Relaxed point defects in SnGe2O6 (C2/c)

Each is one defect in a periodic cell, named by the atoms that it adds and removes. Nearby atoms may have rearranged, and its site needn't be the most stable one. Unless it was free, the lattice is the bulk crystal's, which may come from another functional.

Hf in place of one Sn atom (Ge16HfO48Sn7), loosely relaxed in r2SCAN:
72
Lattice="-9.9923 0 0.1738 -1.7813 9.0602 5.3143 1.7813 9.0602 -5.3143" pbc="T T T"
O -4.563 8.972 -4.981
O -7.32 8.414 -4.456
Ge -1.668 8.236 -3.976
Hf 1.335 10.003 -3.986
Ge -5.652 8.241 -3.82
O -0.216 11.16 -3.752
O -5.262 6.558 -3.614
O 0 8.41 -3.341
O -2.758 8.961 -2.814
O -0.468 4.623 -2.412
O -0.465 13.682 -2.403
O -5.462 9.151 -2.341
O -3.243 5.17 -1.859
O -3.237 14.236 -1.853
O -8.219 9.68 -1.772
O -7.937 7.017 -1.454
O -2.941 11.542 -1.533
Ge -7.548 5.334 -1.256
Sn 0.444 8.141 -1.323
Ge -2.557 9.856 -1.331
Sn -4.557 3.609 -1.244
Ge -1.556 5.342 -1.245
Sn -4.548 12.669 -1.241
Ge -7.542 14.411 -1.233
Ge -1.552 14.389 -1.229
Ge -6.539 9.845 -1.15
O -6.167 2.485 -0.953
O -1.172 7.024 -1.034
O -6.153 11.534 -0.96
O -1.158 16.07 -1.035
O -0.866 9.713 -0.714
O -5.864 5.181 -0.631
O -5.854 14.235 -0.624
O -3.643 9.153 -0.154
O -8.641 4.645 -0.076
O -8.635 13.696 -0.069
O -1.365 4.466 0.245
O -1.354 13.481 0.247
O -6.339 8.946 0.332
O -4.146 3.879 0.799
O -4.13 12.922 0.803
O -9.125 8.404 0.892
O -3.826 6.563 1.124
O -3.834 15.612 1.135
O -8.834 11.1 1.202
O -8.904 2.115 1.264
Ge -3.446 8.251 1.324
Sn -0.446 9.969 1.327
Ge -8.433 3.777 1.419
Ge -2.459 3.765 1.411
Sn -5.441 5.447 1.416
Ge -8.444 12.783 1.406
Ge -2.442 12.779 1.424
Sn -5.441 14.483 1.416
Ge -7.435 8.255 1.508
O -2.055 11.095 1.623
O -7.051 6.569 1.712
O -1.757 8.403 1.94
O -6.745 3.885 2.03
O -6.757 12.926 2.028
O -4.546 8.94 2.498
O -9.52 4.486 2.586
O -9.53 13.484 2.585
O -7.24 9.163 2.984
O -10.019 9.716 3.542
O -4.738 11.528 3.788
O -9.703 7.035 3.876
Sn -1.335 8.142 3.98
Ge -4.349 9.84 3.979
Ge -8.33 9.858 4.162
O -2.668 9.677 4.601
O -5.423 9.137 5.169

Hf in place of one Sn atom (Ge16HfO48Sn7, charge +2), loosely relaxed in r2SCAN:
72
Lattice="-9.9923 0 0.1738 -1.7813 9.0602 5.3143 1.7813 9.0602 -5.3143" pbc="T T T"
O -7.231 8.432 -4.501
Ge -1.888 8.237 -4.126
Hf -8.418 10.027 -3.963
Ge -5.551 8.249 -3.821
O -0.382 10.218 -3.595
O -0.175 8.711 -3.459
O -5.202 6.609 -3.393
O -2.874 9.051 -2.948
O -5.494 9.478 -2.572
O -7.802 13.372 -2.559
O -0.465 4.219 -2.26
O -0.47 13.675 -2.274
O -8.169 9.694 -1.89
O -3.201 5.145 -1.805
O -7.996 7.006 -1.822
O -3.236 14.177 -1.783
Ge -1.461 5.325 -1.37
O -1.058 7.012 -1.385
Ge -2.555 9.795 -1.387
O -2.999 11.472 -1.378
Ge -7.544 5.411 -1.275
Sn -4.55 3.591 -1.156
Sn -9.462 8.194 -1.179
Ge -6.506 9.846 -1.182
Sn -4.592 12.635 -1.174
Ge -7.58 14.385 -1.153
Ge -1.583 14.383 -1.065
O -1.155 16.071 -0.97
O -6.166 11.493 -0.762
O -6.075 2.417 -0.667
O -0.869 9.634 -0.747
O -5.887 5.228 -0.555
O -5.895 14.205 -0.54
O -3.577 8.788 -0.346
O -8.609 5.134 0.114
O -6.333 8.677 0.112
O -8.662 13.915 0.145
O -6.277 17.753 0.156
O -1.337 4.742 0.314
O -1.367 13.479 0.406
O -9.041 8.404 0.843
O -9.009 2.376 0.927
O -4.12 3.998 0.882
O -4.156 12.886 0.867
O -8.894 11.158 1.014
O -3.836 15.571 1.194
O -3.711 6.478 1.309
Ge -3.347 8.278 1.291
Ge -8.525 3.964 1.414
Ge -2.669 4.915 1.391
Ge -2.483 12.608 1.449
Sn -5.571 5.427 1.505
Ge -7.35 8.332 1.504
Sn -10.378 9.937 1.476
O -2.119 10.901 1.505
Ge -8.483 12.783 1.469
Sn -5.474 14.44 1.487
O -1.668 8.292 1.89
O -6.942 6.721 2.013
O -6.85 3.917 2.1
O -6.797 12.92 2.128
O -4.499 9.013 2.362
O -7.221 9.511 2.783
O -9.509 13.226 2.827
O -9.955 9.686 3.515
O -9.711 6.976 3.762
Ge -4.332 9.817 3.928
O -4.719 11.51 3.898
Sn -11.29 8.094 4.124
Ge -8.263 9.854 4.163
O -2.637 9.649 4.528
O -5.473 8.916 4.91
